Relaxed crystal structures

Ca2Zn3Al (R-3m), relaxed in PBE:
{"group": "R-3m", "cell": {"a": 5.629, "c": 40.276}, "sites": [["Al", "3a", 0, 0, 0], ["Al", "6c", 0, 0, 0.11], ["Zn", "9d", 0.5, 0, 0.5], ["Zn", "18h", 0.1702, 0.8298, 0.0554], ["Ca", "6c", 0, 0, 0.3199], ["Ca", "6c", 0, 0, 0.2357], ["Ca", "6c", 0, 0, 0.4575]]}

Ca2NiZn6 (R-3m), relaxed in PBE:
{"group": "R-3m", "cell": {"a": 5.393, "c": 38.391}, "sites": [["Ca", "6c", 0, 0, 0.0532], ["Ca", "6c", 0, 0, 0.1507], ["Zn", "3b", 0, 0, 0.5], ["Ni", "6c", 0, 0, 0.2805], ["Zn", "6c", 0, 0, 0.3878], ["Zn", "9e", 0.5, 0, 0], ["Zn", "18h", 0.5044, 0.4956, 0.1076]]}

Sc2Zn3Al (R-3m), relaxed in PBE:
{"group": "R-3m", "cell": {"a": 5.288, "c": 38.468}, "sites": [["Al", "3a", 0, 0, 0], ["Al", "6c", 0, 0, 0.11], ["Zn", "9d", 0.5, 0, 0.5], ["Zn", "18h", 0.1729, 0.8271, 0.0552], ["Sc", "6c", 0, 0, 0.3194], ["Sc", "6c", 0, 0, 0.236], ["Sc", "6c", 0, 0, 0.4582]]}

Sc2Zn3In (R-3m), relaxed in PBE:
{"group": "R-3m", "cell": {"a": 5.378, "c": 40.124}, "sites": [["In", "3a", 0, 0, 0], ["In", "6c", 0, 0, 0.109], ["Zn", "9d", 0.5, 0, 0.5], ["Zn", "18h", 0.178, 0.822, 0.0547], ["Sc", "6c", 0, 0, 0.3185], ["Sc", "6c", 0, 0, 0.2371], ["Sc", "6c", 0, 0, 0.4596]]}

Zr4Ti2Zn9Al3 (R-3m), relaxed in PBE:
{"group": "R-3m", "cell": {"a": 5.21, "c": 37.848}, "sites": [["Al", "3a", 0, 0, 0], ["Al", "6c", 0, 0, 0.1094], ["Zn", "9d", 0.5, 0, 0.5], ["Zn", "18h", 0.1738, 0.8262, 0.0538], ["Ti", "6c", 0, 0, 0.32], ["Zr", "6c", 0, 0, 0.2382], ["Zr", "6c", 0, 0, 0.4584]]}
